Relaxed point defects in N2MgLi4 (C2/m)

Each is one defect in a periodic cell, named by the atoms that it adds and removes. Nearby atoms may have rearranged, and its site needn't be the most stable one. Unless it was free, the lattice is the bulk crystal's, which may come from another functional.

One interstitial Mg atom (Li48Mg13N24, charge +2), loosely relaxed in r2SCAN:
85
Lattice="5.7534 -5.3821 6.0743 5.7534 5.3821 6.0743 -7.7084 -5.3821 6.191" pbc="T T T"
Li 0.385 -1.847 2.23
Li 1.552 -0.243 3.211
Li -1.217 -1.971 3.841
N 0.821 -1.822 4.31
Li -4.004 -3.592 4.703
Li 2.676 -1.895 4.749
Li 2.679 1.793 4.651
N -2.063 -3.594 4.913
N 4.6 -1.797 4.892
Mg 0.006 -0.047 5.126
Mg 0.065 -3.599 5.18
Li 4.301 -3.591 5.586
Li 4.115 0.011 5.553
Li 4.121 3.57 5.557
Li -2.53 -1.779 5.654
Li 0.752 -5.398 6.621
Li 0.745 -1.787 6.611
Mg 4.832 -5.441 7.033
Mg 4.835 -1.735 7.027
Mg 4.853 1.788 7.01
Mg -1.834 -3.591 7.088
N 0.317 -3.592 7.312
Li 2.279 -3.587 7.343
N 0.255 0.002 7.278
N -6.475 -5.324 7.385
Li 2.198 0.032 7.441
Li -4.504 -5.37 7.514
N -2.646 -5.385 7.896
N -2.646 -1.799 7.894
N 4.063 0.024 7.869
N 4.066 3.554 7.867
N 4.109 -3.586 7.986
Mg 6.291 -3.596 8.311
Li 6.134 0.048 8.314
Li -0.559 -5.421 8.386
Li -0.555 -1.757 8.385
Li 3.536 -5.634 9.04
Li -3.27 -3.594 9.038
Li 3.538 -1.563 9.037
Li 3.412 1.787 8.955
Li -3.292 -7.172 9.08
Li 7.171 1.793 9.239
Li 0.464 -7.186 9.288
Li 0.291 -3.591 9.28
Li 7.311 -1.556 9.282
Li 0.462 0.003 9.29
Li 2.796 -3.602 9.701
Li 4.525 0.156 9.922
Li -2.271 -5.358 9.971
Li -2.271 -1.828 9.968
Li 4.648 -3.588 10.105
N -0.145 -8.974 10.447
N 6.58 -3.592 10.38
N 6.58 0.015 10.382
N -0.197 -5.386 10.455
N -0.196 -1.797 10.457
Li 8.432 0.093 10.825
Li 1.634 -5.474 10.917
Li 1.639 -1.71 10.91
N 3.582 -5.278 10.976
N -3.105 -3.592 11.04
N 3.586 -1.903 10.977
N 10.356 -0.004 10.969
Mg -1.002 -7.177 11.24
Mg 5.763 -1.754 11.203
Mg -1 -0.007 11.239
Mg -0.981 -3.592 11.288
Li 3.22 -0.022 11.737
Li 3.127 -3.59 11.937
Li -0.102 -8.976 12.513
Li 6.453 -3.594 12.569
Li -0.28 -5.405 12.708
Li -0.272 -1.781 12.702
Mg 3.899 -5.381 13.2
Mg 3.904 -1.802 13.201
N -0.733 -3.591 13.439
N 6.014 -1.804 13.354
N -0.721 -7.244 13.461
Li 7.956 -1.842 13.513
Li 1.251 -7.199 13.585
Li 1.208 -3.593 13.645
N 3.089 -3.592 14.005
Li 5.245 -3.593 14.433
Li 2.461 -5.396 15.156
Li 3.5 -3.592 15.989

N in place of one Li atom (Li47Mg12N25, charge +2), loosely relaxed in r2SCAN:
84
Lattice="5.7534 -5.3821 6.0743 5.7534 5.3821 6.0743 -7.7084 -5.3821 6.191" pbc="T T T"
Li 0.267 -1.975 2.381
Li 1.566 0.05 3.357
Li -1.426 -1.783 3.905
N 0.737 -1.786 4.335
Li -4.126 -3.647 4.817
Li 2.579 -1.857 4.777
N 4.535 -1.763 4.838
N 4.536 1.77 4.839
Li 2.582 1.912 4.83
N -2.189 -3.6 4.97
Mg -0.072 -3.583 5.121
Mg -0.089 -0.001 5.131
Li 4.036 0.007 5.54
Li 4.192 -3.536 5.582
Li 4.242 3.561 5.574
Li -2.701 -1.795 5.698
Li 0.674 -5.381 6.494
Li 0.622 -1.798 6.571
Mg 4.471 -5.372 7.009
Mg 4.787 -1.748 7.032
Mg 4.8 1.765 7.028
Mg -1.876 -3.528 7.119
N -4.066 -5.529 7.209
N 0.201 -3.611 7.33
N 0.186 -0.002 7.318
Li 2.15 0.005 7.383
Li 2.14 -3.557 7.492
N -2.857 -5.42 7.835
N -5.165 -5.302 7.844
N 4.028 -3.579 7.865
N -2.75 -1.783 7.87
N 3.989 0.009 7.885
N 4.046 3.594 7.861
Li -0.266 -5.374 8.443
Li -0.642 -1.697 8.393
Li 6.049 0.004 8.392
Li 6.012 -3.378 8.457
Li -3.624 -7.035 9.031
Li -3.79 -3.915 9.037
Li 3.369 -1.772 9.045
Li 3.393 1.742 9.04
Li 3.356 -5.355 9.099
Li 0.383 -7.304 9.333
Li 0.405 -3.441 9.34
Li 7.207 -1.717 9.254
Li 0.621 -0.06 9.268
Li 7.192 1.736 9.266
Li -2.473 -2.101 9.799
Li 4.349 -3.579 10.001
Li 4.371 -0.018 9.988
Li -2.257 -5.357 10.05
N 6.505 -3.596 10.408
N -0.213 -1.768 10.445
N 6.511 0.005 10.397
N -0.245 -8.993 10.474
N -0.262 -5.374 10.486
Li 8.355 0.003 10.817
Li 1.592 -5.391 10.857
Mg -1.175 -0.018 10.877
N 3.541 -5.379 11.026
N 3.599 -1.806 11.033
Li 1.641 -1.697 10.987
N 10.27 0.015 11.003
Mg 5.71 -1.8 11.19
Mg -1.037 -7.207 11.305
Mg -1.016 -3.52 11.311
Li 3.036 -3.587 11.752
Li 3.062 -0.021 11.762
Li -0.166 -9.077 12.705
Li -0.391 -5.373 12.714
Li 6.375 -3.587 12.653
Li -0.083 -1.642 12.758
Mg 3.807 -5.371 13.152
Mg 3.92 -1.877 13.177
N 5.987 -1.773 13.403
N -0.798 -7.232 13.455
N -0.78 -3.506 13.455
Li 1.148 -7.156 13.586
Li 1.155 -3.643 13.599
Li 7.916 -1.821 13.583
N 3.008 -3.583 13.981
Li 5.144 -3.713 14.5
Li 2.403 -5.392 15.158
Li 3.339 -3.374 15.946

N in place of one Li atom (Li47Mg12N25, charge +4), loosely relaxed in r2SCAN:
84
Lattice="5.7534 -5.3821 6.0743 5.7534 5.3821 6.0743 -7.7084 -5.3821 6.191" pbc="T T T"
Li 0.262 -2.02 2.385
Li 1.444 -0.001 3.431
Li -1.395 -1.783 3.909
N 0.734 -1.761 4.327
Li -4.096 -3.589 4.761
Li 2.566 -1.856 4.811
N 4.525 -1.781 4.836
N 4.524 1.78 4.836
Li 2.566 1.858 4.807
N -2.17 -3.566 4.979
Mg -0.024 -3.578 5.101
Mg -0.128 -0.004 5.181
Li 4.167 -3.549 5.612
Li -2.765 -1.756 5.625
Li 3.998 0.001 5.583
Li 4.167 3.55 5.613
Li 0.69 -5.385 6.465
Li 0.647 -1.793 6.589
Mg 4.481 -5.38 7.032
Mg 4.794 -1.754 7.021
Mg 4.793 1.754 7.022
Mg -1.813 -3.37 7.063
N 0.206 -3.615 7.315
N 0.17 -0.001 7.345
Li 2.143 -0.002 7.412
Li 2.147 -3.569 7.518
N -5.407 -5.392 7.58
N -4.231 -5.381 7.702
N -3.046 -5.371 7.819
N 4.041 -3.574 7.868
N 3.994 0 7.864
N 4.041 3.576 7.867
N -2.765 -1.781 7.98
Li 6.111 0.001 8.309
Li -0.228 -5.384 8.404
Li -0.593 -1.652 8.447
Li 6.012 -3.357 8.464
Li 3.405 -1.78 9.025
Li 3.401 1.775 9.024
Li -3.558 -7.506 9.138
Li 3.349 -5.391 9.104
Li -3.55 -3.269 9.134
Li 7.223 -1.682 9.236
Li 7.219 1.688 9.237
Li 0.348 -7.285 9.315
Li 0.347 -3.483 9.316
Li 0.632 0.004 9.288
Li 4.484 0.001 9.857
Li 4.354 -3.61 9.984
Li -2.297 -1.843 9.996
Li -2.363 -5.386 10.076
N -0.309 -5.383 10.416
N 6.486 -3.626 10.403
N 6.541 -0.002 10.373
N -0.215 -8.977 10.502
N -0.218 -1.79 10.501
Li 1.546 -5.384 10.791
Li 1.656 -1.793 10.829
Li 8.397 0.001 10.828
N 3.503 -5.384 11.043
Mg -1.067 -0.002 10.991
N 10.361 0 11.025
N 3.58 -1.82 11.054
Mg 5.726 -1.808 11.174
Mg -1.068 -7.167 11.258
Mg -1.069 -3.599 11.256
Li 3.232 -0.002 11.597
Li 2.984 -3.63 11.699
Li -0.193 -8.895 12.634
Li -0.186 -1.874 12.629
Li -0.409 -5.382 12.662
Li 6.4 -3.594 12.659
Mg 3.939 -2.017 13.137
Mg 3.787 -5.383 13.188
N -0.787 -7.195 13.429
N -0.789 -3.568 13.427
N 5.959 -1.771 13.389
Li 1.152 -7.031 13.549
Li 1.15 -3.736 13.548
Li 7.9 -1.817 13.588
N 2.986 -3.605 14.055
Li 5.162 -3.729 14.518
Li 2.406 -5.382 15.198
Li 3.462 -3.542 16.07

N in place of one Li atom (Li47Mg12N25, charge -2), loosely relaxed in r2SCAN:
84
Lattice="5.7534 -5.3821 6.0743 5.7534 5.3821 6.0743 -7.7084 -5.3821 6.191" pbc="T T T"
N 0.847 0.001 1.134
Li 0.307 -1.676 2.14
Li 1.866 0.001 2.783
Li -1.368 -1.782 3.853
N 0.755 -1.859 4.334
Li -4.163 -3.646 4.745
Li 2.634 -1.783 4.659
Li 2.634 1.781 4.659
N 4.594 -1.773 4.906
N 4.594 1.77 4.904
N -2.241 -3.611 4.988
Mg 0.042 0 4.974
Mg -0.105 -3.613 5.144
Li 4.09 -3.569 5.548
Li 4.089 3.566 5.549
Li -2.689 -1.805 5.683
Li 4.094 0 5.66
Li 0.683 -1.784 6.473
Li 0.667 -5.383 6.551
Mg 4.617 -5.384 7.011
Li -5.475 -4.104 6.998
Mg -1.885 -3.542 7.125
Mg 4.821 -1.798 7.082
Mg 4.826 1.799 7.08
N 0.257 -0.001 7.238
N 0.197 -3.577 7.306
Li 2.099 -3.55 7.47
Li 2.152 -0.001 7.517
N -4.033 -5.384 7.796
N -2.685 -1.757 7.837
N 3.923 -3.556 7.883
N 4.01 0 7.904
N 3.923 3.552 7.884
N -2.517 -5.384 8.014
Li 6.063 -3.705 8.212
Li -0.549 -1.769 8.317
Li -0.592 -5.384 8.415
Li 6.077 -0.002 8.455
Li -3.425 -6.839 9.049
Li 3.322 -5.385 9.023
Li -3.425 -3.926 9.048
Li 3.368 -1.8 9.039
Li 3.371 1.794 9.036
Li 0.341 -7.205 9.326
Li 0.345 -3.564 9.327
Li 7.051 -1.916 9.254
Li 0.302 -0.002 9.315
Li 7.053 1.917 9.252
Li -2.347 -1.924 9.849
Li 4.387 -3.604 9.925
Li 4.21 -0.002 10.113
Li -2.116 -5.382 10.223
N -0.246 -9.018 10.339
N -0.247 -1.745 10.34
N 6.508 -3.523 10.408
N 6.41 -0.001 10.45
N -0.164 -5.379 10.55
Li 8.281 -0.001 10.653
Li 1.589 -1.74 10.824
Li 1.673 -5.385 10.886
N 10.17 -0.002 10.889
N 3.626 -5.386 10.962
N 3.512 -1.778 11.064
Mg 5.648 -1.771 11.218
Mg -1.166 0.001 11.306
Mg -0.946 -7.374 11.415
Mg -0.948 -3.389 11.415
Li 3.065 -3.584 11.756
Li 2.796 -0.003 12.062
Li 6.437 -3.6 12.546
Li -0.36 -5.379 12.705
Mg 3.914 -5.387 13.086
Li 0.272 -1.284 13.075
Mg 3.867 -1.845 13.201
N 5.949 -1.806 13.378
N -0.759 -7.197 13.503
N -0.752 -3.558 13.502
Li 7.852 -1.835 13.546
Li 1.173 -7.19 13.688
Li 1.178 -3.573 13.687
N 3.073 -3.635 13.912
Li 5.205 -3.618 14.389
Li 2.507 -5.382 15.079
Li 3.408 -3.458 15.923

N in place of one Li atom (Li47Mg12N25, charge -4), loosely relaxed in r2SCAN:
84
Lattice="5.7534 -5.3821 6.0743 5.7534 5.3821 6.0743 -7.7084 -5.3821 6.191" pbc="T T T"
N 1.086 -0.005 1.207
Li 0.258 -1.647 2.311
Li 1.484 -0.023 3.212
Li -1.256 -2.027 4.068
N 0.758 -1.826 4.44
Li 2.587 -1.847 4.786
Li 2.585 1.83 4.781
Li -4.193 -3.608 4.855
N 4.47 -1.918 4.949
N 4.464 1.904 4.946
N -2.28 -3.589 5.002
Mg -0.058 0.009 5.182
Mg 0.368 -3.914 5.416
Li 4.26 -0.007 5.503
Li 3.773 -3.763 5.559
Li -2.734 -1.772 5.758
N 2.234 -5.403 6.417
Li 0.545 -1.814 6.646
Mg 4.437 -5.392 7.025
Mg -1.971 -3.561 7.111
Mg 4.734 -1.874 7.068
Mg 4.734 1.867 7.059
Li -4.673 -5.39 7.398
N 0.183 0.008 7.355
Li 2.125 0.01 7.381
Li 0.677 -5.376 7.489
Li 2.228 -3.827 7.476
N 0.075 -3.508 7.492
N 3.958 -0.005 7.773
N -2.839 -5.385 7.874
N -2.774 -1.758 7.906
N 4.071 -3.529 8.1
Li 6.072 -0.002 8.079
N 4.071 3.517 8.102
Li 6.017 -3.75 8.39
Li -0.727 -1.831 8.486
Li -1.056 -5.401 8.767
Li 3.288 -1.855 9.052
Li 3.329 1.839 9.068
Li 3.582 -5.36 9.19
Li 6.795 -1.777 9.181
Li 6.801 1.773 9.173
Li -3.233 -6.769 9.27
Li -3.236 -4.024 9.28
Li 0.385 0.008 9.312
Li 0.406 -7.221 9.394
Li 0.404 -3.547 9.387
Li 4.443 -0.027 9.839
Li -2.51 -1.816 10.015
N 6.384 0.004 10.031
Li 4.511 -3.312 10.149
N -0.28 -8.959 10.51
N -0.151 -5.385 10.528
N 6.51 -3.533 10.526
N -0.296 -1.813 10.508
Li 8.259 0.014 10.664
Li 1.706 -5.391 10.777
Li 1.537 -1.769 10.927
N 3.591 -5.385 11.125
N 3.439 -1.793 11.063
Mg -1.125 -7.119 11.275
Mg -1.131 -3.655 11.276
Mg -1.138 -0.003 11.25
Mg 6.215 -1.431 11.519
Li 9.509 -1.625 11.621
Li 3.139 0.001 11.734
Li 3.001 -3.614 11.814
Li -0.491 -8.959 12.666
Li -0.083 -5.387 12.685
Li 6.288 -3.552 12.722
Li -0.501 -1.815 12.661
Mg 3.842 -5.379 13.214
Mg 3.78 -1.823 13.166
N -0.817 -7.167 13.386
N -0.815 -3.605 13.384
N 5.818 -1.86 13.575
Li 7.984 -1.57 13.581
Li 1.099 -7.352 13.806
Li 1.1 -3.416 13.797
N 2.98 -3.622 13.98
Li 5.022 -3.544 14.563
Li 2.384 -5.385 15.073
Li 3.242 -3.575 16.09
N 2.629 -5.384 16.984

N in place of one Li atom (Li47Mg12N25, charge +1, atomic moments summing to 0.7 μB), loosely relaxed in r2SCAN:
84
Lattice="5.7534 -5.3821 6.0743 5.7534 5.3821 6.0743 -7.7084 -5.3821 6.191" pbc="T T T"
Li 0.291 -1.961 2.368
Li 1.528 0.02 3.321
Li -1.409 -1.788 3.905
N 0.728 -1.798 4.346
Li 2.579 -1.849 4.764
N 4.525 -1.757 4.842
N 4.536 1.769 4.839
Li 2.586 1.888 4.786
Li -4.127 -3.704 4.862
N -2.185 -3.601 4.961
Mg -0.084 -3.589 5.136
Mg -0.076 -0.002 5.13
Li 4.061 0.008 5.534
Li 4.201 -3.538 5.568
Li 4.235 3.562 5.553
Li -2.696 -1.811 5.695
Li 0.671 -5.386 6.51
Li 0.62 -1.804 6.566
Mg 4.472 -5.377 7.008
Mg 4.786 -1.751 7.045
Mg 4.802 1.773 7.035
N -4.097 -5.618 7.118
Mg -1.906 -3.555 7.144
N 0.205 -3.611 7.335
N 0.197 -0.007 7.305
Li 2.156 0.005 7.374
Li 2.148 -3.566 7.48
N -2.81 -5.418 7.824
N -2.742 -1.763 7.844
N -5.204 -5.302 7.889
N 4.035 -3.586 7.866
N 3.989 0.013 7.887
N 4.051 3.597 7.867
Li -0.31 -5.377 8.449
Li 6.049 -3.398 8.438
Li -0.65 -1.701 8.383
Li 6.057 0.006 8.395
Li -3.738 -6.834 8.962
Li -3.854 -4.055 8.962
Li 3.385 1.748 9.048
Li 3.352 -5.366 9.088
Li 3.335 -1.776 9.069
Li 0.398 -7.321 9.34
Li 0.427 -3.425 9.348
Li 7.184 -1.726 9.271
Li 0.613 -0.077 9.262
Li 7.179 1.747 9.28
Li -2.514 -2.159 9.75
Li -2.224 -5.353 10.031
Li 4.365 -3.582 9.983
Li 4.361 -0.022 9.991
N 6.496 -3.593 10.411
N -0.205 -1.755 10.421
N 6.509 0.002 10.408
N -0.237 -8.991 10.464
N -0.247 -5.368 10.511
Li 8.357 0.005 10.81
Li 1.606 -5.392 10.869
Mg -1.176 -0.011 10.872
N 3.558 -5.382 11.009
N 3.6 -1.801 11.033
N 10.267 0.014 11.003
Li 1.625 -1.616 11.103
Mg 5.692 -1.802 11.206
Mg -1.031 -7.225 11.323
Mg -1.002 -3.484 11.323
Li 3.047 -3.573 11.739
Li 3.089 -0.011 11.8
Li -0.392 -5.364 12.703
Li 6.375 -3.588 12.653
Li -0.088 -9.115 12.778
Li -0.012 -1.582 12.868
Mg 3.811 -5.375 13.132
Mg 3.885 -1.856 13.212
N 5.989 -1.782 13.409
N -0.798 -7.218 13.466
N -0.778 -3.504 13.467
Li 1.149 -7.142 13.613
Li 1.166 -3.629 13.61
Li 7.922 -1.822 13.569
N 3.024 -3.619 13.955
Li 5.136 -3.721 14.497
Li 2.453 -5.377 15.15
Li 3.292 -3.284 15.888

N in place of one Li atom (Li47Mg12N25, charge +3, atomic moments summing to 0.7 μB), loosely relaxed in r2SCAN:
84
Lattice="5.7534 -5.3821 6.0743 5.7534 5.3821 6.0743 -7.7084 -5.3821 6.191" pbc="T T T"
Li 0.266 -2.009 2.362
Li 1.514 0.003 3.329
Li -1.412 -1.784 3.896
N 0.736 -1.776 4.311
Li -4.105 -3.542 4.747
Li 2.572 -1.867 4.789
N 4.532 -1.792 4.824
N 4.533 1.775 4.841
Li 2.575 1.853 4.791
N -2.182 -3.582 4.977
Mg -0.053 -3.576 5.119
Mg -0.1 0 5.135
Li 4.037 -0.009 5.536
Li 4.174 -3.557 5.594
Li 4.174 3.542 5.607
Li -2.698 -1.774 5.686
Li 0.696 -5.379 6.476
Li 0.631 -1.788 6.577
Mg 4.468 -5.384 7.025
Mg 4.788 -1.76 7.021
Mg 4.784 1.74 7.025
Mg -1.845 -3.475 7.106
N 0.209 -3.607 7.322
N 0.186 0.008 7.316
Li 2.149 0.003 7.393
Li 2.142 -3.554 7.506
N -5.27 -5.555 7.568
N -2.913 -5.374 7.831
N -4.161 -5.045 7.821
N 4.028 -3.58 7.866
N 3.992 -0.011 7.88
N 4.029 3.572 7.86
N -2.743 -1.781 7.953
Li -0.274 -5.373 8.406
Li 5.994 -3.381 8.448
Li -0.601 -1.686 8.424
Li 6.086 -0.007 8.355
Li -3.58 -7.322 9.046
Li 3.387 -1.753 9.023
Li 3.402 1.753 9.028
Li 3.329 -5.377 9.103
Li -3.547 -3.407 9.078
Li 0.332 -7.257 9.32
Li 0.369 -3.489 9.329
Li 7.195 -1.737 9.258
Li 0.596 0.037 9.267
Li 7.193 1.709 9.254
Li 4.425 0 9.937
Li -2.312 -5.397 10.014
Li 4.334 -3.596 9.984
Li -2.32 -1.896 9.964
N -0.288 -5.408 10.443
N 6.488 -3.602 10.39
N 6.524 0.002 10.394
N -0.218 -8.993 10.467
N -0.236 -1.802 10.482
Li 1.567 -5.402 10.836
Li 1.632 -1.787 10.842
Li 8.386 -0.009 10.805
N 3.523 -5.381 11.037
N 3.561 -1.795 11.042
Mg -1.085 -0.006 10.987
N 10.339 -0.008 11.019
Mg 5.699 -1.797 11.191
Mg -1.047 -7.225 11.294
Mg -1.055 -3.6 11.276
Li 3.01 -3.611 11.744
Li 3.085 0.009 11.664
Li 6.379 -3.585 12.64
Li -0.09 -9.004 12.743
Li -0.417 -5.406 12.683
Li -0.12 -1.853 12.671
Mg 3.813 -5.375 13.177
Mg 3.874 -1.908 13.158
N -0.788 -7.236 13.444
N -0.802 -3.582 13.436
N 5.936 -1.765 13.391
Li 1.158 -7.063 13.58
Li 1.14 -3.722 13.583
Li 7.884 -1.827 13.59
N 2.99 -3.593 14.017
Li 5.141 -3.673 14.481
Li 2.429 -5.398 15.184
Li 3.409 -3.488 16.013

N in place of one Li atom (Li47Mg12N25, charge -1, atomic moments summing to 0.7 μB), loosely relaxed in r2SCAN:
84
Lattice="5.7534 -5.3821 6.0743 5.7534 5.3821 6.0743 -7.7084 -5.3821 6.191" pbc="T T T"
N 0.869 0.001 1.137
Li 0.232 -1.577 2.284
Li 1.999 -0.002 2.682
Li -1.428 -1.814 3.919
N 0.741 -1.862 4.345
Li 2.624 -1.722 4.663
Li 2.623 1.718 4.66
Li -4.162 -3.595 4.758
N 4.59 -1.784 4.906
N 4.589 1.78 4.905
N -2.234 -3.601 4.99
Mg 0.038 0 4.972
Mg -0.084 -3.623 5.139
Li 4.047 -3.564 5.523
Li 4.043 3.56 5.523
Li -2.724 -1.78 5.718
Li 4.137 -0.002 5.723
Li 0.711 -5.383 6.55
Li 0.672 -1.785 6.48
Li -5.767 -3.822 6.943
Mg 4.624 -5.385 6.976
Mg -1.866 -3.506 7.11
Mg 4.849 -1.839 7.093
Mg 4.851 1.838 7.089
N 0.195 -3.595 7.301
N 0.262 0 7.262
Li 2.105 -3.553 7.481
Li 2.17 0 7.497
N 3.926 -3.575 7.915
N -2.682 -1.763 7.879
N 4.04 0 7.883
N 3.926 3.57 7.914
N -2.573 -5.386 7.996
N -3.963 -5.381 8.108
Li -0.538 -1.76 8.348
Li -0.571 -5.383 8.403
Li 5.984 -3.81 8.362
Li 6.171 -0.002 8.38
Li 3.379 -5.384 9.025
Li 3.357 -1.796 9.025
Li 3.357 1.794 9.026
Li -3.393 -7.066 9.055
Li -3.39 -3.696 9.054
Li 7.045 -1.949 9.228
Li 7.045 1.947 9.229
Li 0.345 -7.196 9.313
Li 0.348 -3.573 9.311
Li 0.353 -0.002 9.333
Li -2.318 -1.842 9.905
Li 4.325 -3.57 9.995
Li 4.353 -0.001 9.953
Li -2.22 -5.382 10.193
N -0.234 -9.014 10.372
N 6.493 -3.52 10.42
N -0.235 -1.75 10.374
N 6.424 -0.001 10.414
N -0.213 -5.38 10.499
Li 8.292 -0.001 10.613
Li 1.647 -5.386 10.815
Li 1.592 -1.792 10.831
N 10.191 -0.002 10.878
N 3.598 -5.385 10.992
N 3.519 -1.787 11.062
Mg 5.667 -1.761 11.216
Mg -1.133 0 11.317
Mg -0.977 -7.319 11.357
Mg -0.982 -3.445 11.36
Li 3.028 -3.608 11.792
Li 2.99 -0.003 11.813
Li -0.343 -5.381 12.648
Li 6.426 -3.598 12.553
Li -0.017 -1.561 13.012
Mg 3.925 -5.385 13.111
Mg 3.89 -1.88 13.181
N 5.949 -1.788 13.377
N -0.726 -7.204 13.461
N -0.725 -3.557 13.462
Li 7.858 -1.831 13.557
Li 1.185 -7.128 13.694
Li 1.185 -3.636 13.694
N 3.071 -3.622 13.952
Li 5.217 -3.628 14.421
Li 2.505 -5.381 15.085
Li 3.437 -3.537 15.976

N in place of one Li atom (Li47Mg12N25, charge -3, atomic moments summing to 0.7 μB), loosely relaxed in r2SCAN:
84
Lattice="5.7534 -5.3821 6.0743 5.7534 5.3821 6.0743 -7.7084 -5.3821 6.191" pbc="T T T"
Li 0.328 -1.832 2.335
Li 1.364 -0.022 3.188
Li -1.358 -1.765 3.961
N 0.718 -1.815 4.413
Li 2.573 1.874 4.741
Li -4.162 -3.577 4.823
Li 2.57 -1.888 4.754
N -2.242 -3.57 5.004
N 4.465 -1.909 4.978
N 4.465 1.89 4.978
Mg -0.099 -3.679 5.238
Mg -0.049 0.008 5.194
Li 4.213 -0.011 5.504
Li 3.83 -3.781 5.738
Li -2.707 -1.761 5.747
Li 3.83 3.765 5.732
N 2.505 -5.371 6.677
Li 0.594 -1.819 6.651
Li 0.676 -5.374 7.036
Mg 4.759 -5.392 7.108
Mg 4.763 -1.836 7.071
Mg 4.755 1.822 7.072
Mg -2.034 -3.545 7.172
N 0.201 0.008 7.342
N -6.58 -5.386 7.377
Li -4.671 -5.382 7.45
N 0.044 -3.53 7.406
Li 2.155 -0.004 7.411
Li 2.165 -3.728 7.479
N 3.984 -0.009 7.84
N -2.834 -5.39 7.875
N -2.774 -1.728 7.903
N 4.095 -3.524 8.043
N 4.092 3.51 8.042
Li 6.055 -0.004 8.196
Li 6.095 -3.576 8.403
Li -0.72 -1.823 8.485
Li -0.911 -5.387 8.613
Li 3.309 -5.363 8.945
Li 3.382 -1.883 9.061
Li 3.387 1.879 9.071
Li 0.395 -7.159 9.336
Li -3.201 -6.717 9.327
Li 0.384 -3.599 9.335
Li 6.961 -1.698 9.267
Li 0.417 0.022 9.289
Li 6.968 1.683 9.268
Li -3.188 -4.119 9.353
Li 4.366 -0.011 9.846
Li 4.409 -3.603 10.037
Li -2.57 -1.834 10.04
N 6.347 -0.002 10.255
N -0.256 -8.948 10.496
N -0.171 -5.385 10.511
N 6.475 -3.558 10.483
N -0.259 -1.827 10.503
Li 1.676 -5.383 10.835
Li 1.591 -1.787 10.887
Li 8.21 -0.002 10.906
N 3.581 -5.376 11.047
N 3.514 -1.8 11.067
Mg -1.104 -0.007 11.207
Mg -1.11 -7.113 11.27
Mg -1.109 -3.661 11.275
Mg 5.663 -1.704 11.317
Li 3.039 -3.608 11.805
Li 3.141 0.007 11.782
Li -0.469 -8.959 12.643
Li -0.119 -5.391 12.74
Li 6.362 -3.549 12.732
Li -0.466 -1.814 12.653
Mg 3.843 -5.37 13.206
Mg 3.728 -1.832 13.228
N -0.802 -7.165 13.441
N -0.804 -3.612 13.443
N 5.802 -1.836 13.483
Li 7.93 -1.636 13.558
Li 1.12 -7.366 13.777
Li 1.117 -3.412 13.769
N 2.978 -3.632 13.983
Li 5.025 -3.538 14.556
Li 2.358 -5.386 15.103
Li 3.188 -3.567 16.124
N 2.636 -5.391 17.04

N in place of one Mg atom (Li48Mg11N25, charge +1), loosely relaxed in r2SCAN:
84
Lattice="5.7534 -5.3821 6.0743 5.7534 5.3821 6.0743 -7.7084 -5.3821 6.191" pbc="T T T"
Li 0.641 -1.768 2.177
Li 0.924 -0.001 3.631
Li -1.174 -1.894 3.696
N 0.794 -1.936 4.227
Li 2.642 -1.79 4.675
Li 2.624 1.762 4.674
Li -4.065 -3.514 4.793
N 4.578 -1.79 4.9
N 4.563 1.769 4.894
N -2.124 -3.552 4.987
Mg 0.024 -3.613 5.249
Li 4.134 3.584 5.544
Li 4.138 -3.602 5.573
Li 4.113 -0.008 5.707
Li -2.512 -1.844 5.836
Li 0.416 -1.214 6.027
Li 0.783 -5.39 6.743
Mg 4.852 -5.398 7.066
Mg 4.83 -1.845 7.075
Mg 4.837 1.842 7.066
Mg -1.872 -3.611 7.187
N -6.529 -5.39 7.352
N 0.209 -3.632 7.37
Li 2.096 -3.258 7.36
N 0.294 0.013 7.546
Li 2.185 0.002 7.53
Li -4.661 -5.39 7.79
N 3.952 -3.619 7.837
N 3.941 3.6 7.843
N -2.72 -1.763 7.862
N 4.055 0.003 7.897
N -2.734 -5.383 7.971
Li 6.358 -3.625 8.253
Li -0.182 -1.868 8.33
Li -0.674 -5.373 8.436
Li 6.061 -0.005 8.351
Li 3.056 -5.384 8.581
Li -3.336 -7.195 9.109
Li -3.338 -3.59 9.108
Li 3.402 -1.725 9.053
Li 3.379 1.763 9.052
Li 0.462 -7.037 9.334
Li 0.447 -3.705 9.344
Li 7.085 -1.722 9.254
Li 7.079 1.711 9.259
Li 0.484 -0.001 9.488
Li 4.554 -3.498 9.779
Li -2.215 -1.752 9.885
Li -2.388 -5.393 10.043
Li 4.418 0.027 10.004
N 6.522 -3.451 10.316
N 6.518 0.003 10.41
N -0.173 -8.979 10.482
N -0.205 -5.382 10.481
N -0.178 -1.801 10.471
N 3.522 -5.364 10.802
Li 1.683 -1.861 10.852
Li 8.354 0.002 10.925
N 10.327 -0.007 10.923
Li 1.544 -5.372 11.087
N 4.672 -5.386 11.097
N 3.615 -1.822 11.058
Mg -1.021 -7.201 11.266
Mg -1.038 -3.574 11.278
Mg 5.749 -1.746 11.302
Mg -1.043 -0.005 11.283
Li 3.044 0.001 11.832
Li 3.22 -3.52 11.919
Li 6.17 -4.041 12.185
Li -0.213 -9.002 12.614
Li -0.207 -1.778 12.602
Li -0.378 -5.388 12.739
Mg 3.886 -1.768 13.258
N -0.753 -7.207 13.433
N -0.749 -3.566 13.433
Li 7.85 -2.122 13.419
N 5.965 -1.777 13.429
Li 1.161 -7.215 13.616
Li 1.159 -3.56 13.632
Mg 4.034 -5.375 13.695
N 3.032 -3.609 13.944
Li 5.555 -3.507 14.448
Li 2.164 -5.398 15.197
Li 3.517 -3.64 15.981
